Relaxed surfaces of ZrH2 (Fm-3m)

Miller indices refer to the conventional cell with roughly a = 4.8 Å. A slab's termination, or an adsorbate's site, needn't be the most stable one. Unless it was free, the lattice is the bulk crystal's, which may come from another functional.

A (111) slab (12 H and 6 Zr atoms), relaxed in r2SCAN:
18
Lattice="3.3931 0 0 -1.6965 2.9385 0 0 0 30.2375" pbc="T T F"
H 1.697 0.98 7.281
Zr 0 0 8.117
H 0 1.959 8.793
H 0 0 10.166
Zr 0 1.959 10.929
H 1.697 0.98 11.624
H 0 1.959 13.015
Zr 1.697 0.98 13.727
H 0 0 14.425
H 1.697 0.98 15.812
Zr 0 0 16.511
H 0 1.959 17.222
H 0 0 18.613
Zr 0 1.959 19.309
H 1.697 0.98 20.071
H 0 1.959 21.445
Zr 1.697 0.98 22.12
H 0 0 22.956

A (331) slab (20 H and 10 Zr atoms), relaxed in r2SCAN:
30
Lattice="3.3931 0 0 1.6965 7.3951 0 0 0 25.4582" pbc="T T F"
H 1.697 1.436 7.41
H 3.393 6.543 8.026
Zr 3.393 0.35 8.071
H 3.393 4.048 8.42
Zr 1.697 2.932 8.89
H 3.393 1.842 9.289
H 1.697 6.716 9.75
Zr 3.393 5.524 9.866
H 1.697 4.419 10.258
H 1.697 2.073 10.771
Zr 3.393 0.853 11.143
H 3.393 7.038 11.382
H 3.393 4.715 11.839
Zr 1.697 3.563 12.179
H 3.393 2.423 12.461
H 1.697 7.307 12.997
Zr 3.393 6.167 13.28
H 1.697 5.015 13.619
H 1.697 2.692 14.076
Zr 3.393 1.482 14.315
H 1.697 0.262 14.688
H 3.393 5.311 15.2
Zr 1.697 4.206 15.592
H 3.393 3.015 15.708
H 3.393 0.493 16.169
Zr 3.393 6.798 16.568
H 1.697 5.682 17.038
Zr 3.393 1.986 17.387
H 1.697 3.187 17.433
H 1.697 0.9 18.048

A (110) slab (36 H and 18 Zr atoms), relaxed in r2SCAN:
54
Lattice="3.3931 0 0 0 9.5971 0 0 0 30.2689" pbc="T T F"
H 1.697 3.567 7.547
H 1.697 5.986 7.543
Zr 0 4.778 7.946
H 0 1.194 9.048
H 0 8.372 9.048
Zr 1.697 2.346 9.272
Zr 1.697 7.216 9.26
H 0 3.508 9.408
H 0 6.053 9.403
Zr 0 9.584 10.737
H 1.697 1.151 10.901
H 1.697 6.034 10.948
H 1.697 8.419 10.883
H 1.697 3.532 10.958
Zr 0 4.782 11.052
H 0 1.138 12.556
Zr 1.697 2.328 12.63
H 0 6.065 12.647
Zr 1.697 7.248 12.607
H 0 8.436 12.55
H 0 3.519 12.661
H 1.697 1.158 14.306
H 1.697 3.598 14.296
Zr 0 4.807 14.296
H 1.697 6.018 14.295
H 1.697 8.407 14.294
Zr 0 9.581 14.273
H 0 1.18 15.974
Zr 1.697 2.39 15.973
H 0 3.6 15.973
H 0 6.039 15.963
Zr 1.697 7.214 15.996
H 0 8.388 15.975
H 1.697 1.133 17.622
H 1.697 3.679 17.608
Zr 0 4.869 17.639
H 1.697 6.06 17.713
H 1.697 8.359 17.719
Zr 0 9.547 17.662
Zr 1.697 2.416 19.217
H 0 1.164 19.321
H 0 3.665 19.311
H 0 6.046 19.368
H 0 8.376 19.386
Zr 1.697 7.211 19.532
H 1.697 1.145 20.866
H 1.697 3.69 20.861
Zr 0 4.852 20.997
Zr 0 9.579 21.009
H 1.697 6.004 21.221
H 1.697 8.423 21.221
Zr 1.697 2.42 22.323
H 0 1.212 22.726
H 0 3.631 22.722
